Relaxed surfaces of Ni3Ga2Al (P-3m1)

Miller indices refer to the conventional cell with roughly a = 4.1 Å, c = 5.0 Å. A slab's termination, or an adsorbate's site, needn't be the most stable one. Unless it was free, the lattice is the bulk crystal's, which may come from another functional.

A (11-20) slab with CO added as an adsorbate (4 Al, 1 C, 8 Ga, 12 Ni and 1 O atoms), relaxed in RPBE with the first 12 atoms held:
26
Lattice="5.0851 0 0 0 7.1865 0 0 0 20.2037" pbc="T T F"
Ga 0.868 2.372 5.57
Ga 4.217 4.814 5.57
Al 2.543 0 5.71
Ni 3.4 2.415 5.818
Ni 1.685 4.771 5.818
Ni 0 0 5.853
Ga 4.212 1.207 7.788
Al 2.543 3.593 7.78
Ga 0.873 5.98 7.788
Ni 1.684 1.202 7.876
Ni 0 3.593 7.867
Ni 3.401 5.985 7.876
Ni 0.001 0 9.798
Al 2.544 0 9.889
Ni 3.4 2.392 9.859
Ni 1.686 4.795 9.856
Ga 0.845 2.414 9.969
Ga 4.241 4.772 9.969
Ni 1.728 1.167 11.858
Ni 3.352 6.015 11.86
Al 2.538 3.592 11.963
Ga 4.223 1.158 12.092
Ga 0.859 6.023 12.093
Ni 5.08 3.59 12.248
C 5.079 3.588 14.025
O 5.078 3.588 15.183

A (11-20) slab with CO added as an adsorbate (4 Al, 1 C, 8 Ga, 12 Ni and 1 O atoms), relaxed in RPBE with the first 12 atoms held:
26
Lattice="5.0851 0 0 0 7.1865 0 0 0 20.2037" pbc="T T F"
Ga 0.868 2.372 5.57
Ga 4.217 4.814 5.57
Al 2.543 0 5.71
Ni 3.4 2.415 5.818
Ni 1.685 4.771 5.818
Ni 0 0 5.853
Ga 4.212 1.207 7.788
Al 2.543 3.593 7.78
Ga 0.873 5.98 7.788
Ni 1.684 1.202 7.876
Ni 0 3.593 7.867
Ni 3.401 5.985 7.876
Ni 3.435 2.42 9.829
Al 2.509 0.007 9.948
Ni 5.073 0.061 9.899
Ga 0.9 2.405 9.908
Ni 1.729 4.779 9.863
Ga 4.283 4.819 9.929
Ni 3.43 5.982 11.893
Ga 3.996 1.167 12.046
Al 2.676 3.65 11.951
Ni 1.48 1.33 12.091
Ni 0.124 3.491 12.064
Ga 0.887 5.977 12.165
C 0.88 2.511 13.516
O 0.933 2.513 14.697

A (11-20) slab (4 Al, 8 Ga and 12 Ni atoms), relaxed in RPBE with the first 12 atoms held:
24
Lattice="5.0851 0 0 0 7.1865 0 0 0 20.2037" pbc="T T F"
Ga 0.868 2.372 5.57
Ga 4.217 4.814 5.57
Al 2.543 0 5.71
Ni 3.4 2.415 5.818
Ni 1.685 4.771 5.818
Ni 0 0 5.853
Ga 4.212 1.207 7.788
Al 2.543 3.593 7.78
Ga 0.873 5.98 7.788
Ni 1.684 1.202 7.876
Ni 0 3.593 7.867
Ni 3.401 5.985 7.876
Ni 0.001 0 9.844
Ni 3.405 2.395 9.831
Ni 1.681 4.792 9.831
Al 2.543 0 9.936
Ga 0.877 2.381 9.931
Ga 4.21 4.806 9.931
Ni 1.69 1.176 11.907
Ni 0.002 3.594 11.864
Ni 3.398 6.012 11.907
Al 2.544 3.594 12.005
Ga 4.22 1.224 12.162
Ga 0.869 5.965 12.162
